Relaxed point defects in Ba2ZnNiO5 (P-62m)

Each is one defect in a periodic cell, named by the atoms that it adds and removes. Nearby atoms may have rearranged, and its site needn't be the most stable one. Unless it was free, the lattice is the bulk crystal's, which may come from another functional.

One O vacancy (Ba24Ni12O59Zn12), relaxed in r2SCAN+U:
107
Lattice="-9.872 0 0 4.936 -8.5494 0 0 0 18.9145" pbc="T T T"
O 0.902 -7.316 0
O -3.906 -6.872 -0.001
Ba -6.454 -5.654 0
O -1.741 -5.634 -0.001
O -3.879 -4.384 0
O 1.056 -4.165 0
O -6.677 -2.916 0
Ba -1.518 -2.895 0
O -8.843 -1.677 0
O -4.034 -1.233 0
Ba -6.578 0 0
Ni -3.184 -5.658 1.269
Ni -8.12 -2.891 1.27
Ni -3.355 0 1.296
Ba 0.079 -5.717 1.978
Ba -4.857 -2.832 1.978
O 2.613 -7.23 2.105
O -2.325 -1.32 2.107
Ba -9.708 0 2.225
O -2.411 -7.025 2.274
O -4.723 -5.662 2.306
O 0.213 -2.887 2.306
O -7.346 -1.525 2.274
O -2.425 -4.387 2.523
O -7.362 -4.163 2.523
O 0.191 -8.548 2.804
Zn -6.5 -5.747 3.101
Zn -1.565 -2.802 3.101
Zn -6.55 0 3.232
O -6.024 -6.57 4.728
Ba -3.379 -5.915 4.743
Ba -8.315 -2.634 4.743
O -1.088 -1.98 4.728
O -7.692 0 4.749
Ba -2.922 0 4.756
Zn -6.519 -5.721 6.329
Zn -1.583 -2.829 6.329
Zn -6.586 0 6.301
O -2.482 -4.374 6.925
O -7.418 -4.176 6.926
O -4.787 0 6.902
O 2.438 -7.214 7.183
O -2.451 -7.012 7.186
O -4.772 -5.682 7.181
O 0.164 -2.868 7.181
O -7.387 -1.538 7.186
O -2.498 -1.336 7.183
Ba -9.808 0 7.359
Ba 0.044 -5.705 7.488
Ba -4.892 -2.844 7.488
Ni -3.214 -5.647 8.195
Ni -8.15 -2.902 8.195
Ni -3.309 0 8.192
O 0.873 -7.315 9.457
O -3.911 -6.858 9.458
Ba -6.513 -5.738 9.458
O -1.768 -5.608 9.458
O -3.909 -4.379 9.458
O 1.026 -4.171 9.458
O -6.704 -2.941 9.458
Ba -1.577 -2.812 9.458
O -8.847 -1.691 9.458
O -4.063 -1.234 9.458
Ba -6.575 0 9.458
O -1.919 0 9.458
Ni -3.214 -5.647 10.721
Ni -8.15 -2.902 10.721
Ni -3.309 0 10.723
Ba 0.044 -5.705 11.427
Ba -4.892 -2.845 11.427
Ba -9.807 0 11.559
O 2.438 -7.213 11.732
O -2.451 -7.012 11.73
O -4.772 -5.681 11.734
O 0.163 -2.868 11.734
O -7.387 -1.538 11.73
O -2.498 -1.336 11.732
O -2.482 -4.373 11.99
O -7.419 -4.176 11.99
O -4.787 0 12.012
Zn -6.519 -5.721 12.587
Zn -1.583 -2.828 12.587
Zn -6.586 0 12.614
O -6.024 -6.571 14.187
Ba -3.378 -5.914 14.175
Ba -8.315 -2.635 14.174
O -1.088 -1.978 14.188
O -7.691 0 14.165
Ba -2.923 0 14.157
Zn -6.55 -0.001 15.683
Zn -6.501 -5.748 15.814
Zn -1.565 -2.801 15.814
O -4.744 0 16.111
O -2.427 -4.385 16.391
O -7.364 -4.164 16.392
O -2.411 -7.023 16.639
O -4.723 -5.661 16.608
O 0.212 -2.888 16.609
O -7.347 -1.526 16.639
Ba -9.709 0 16.688
O 2.614 -7.23 16.81
O -2.322 -1.32 16.812
Ba 0.078 -5.717 16.936
Ba -4.857 -2.833 16.936
Ni -3.185 -5.658 17.645
Ni -8.121 -2.892 17.645
Ni -3.355 0 17.619
